Relaxed crystal structures

Cr3Co4N2 (P63/mmc), relaxed in PBE:
{"group": "P6_3/mmc", "cell": {"a": 2.607, "c": 29.968}, "sites": [["Cr", "2d", "1/3", "2/3", 0.75], ["Cr", "4f", "1/3", "2/3", 0.6638], ["Co", "4f", "1/3", "2/3", 0.0988], ["Co", "4f", "1/3", "2/3", 0.5323], ["N", "4f", "1/3", "2/3", 0.2059]]}

Cr3SnN (Pm-3m), relaxed in PBE:
{"group": "Pm-3m", "cell": {"a": 3.957}, "sites": [["Cr", "3c", 0, 0.5, 0.5], ["Sn", "1a", 0, 0, 0], ["N", "1b", 0.5, 0.5, 0.5]]}
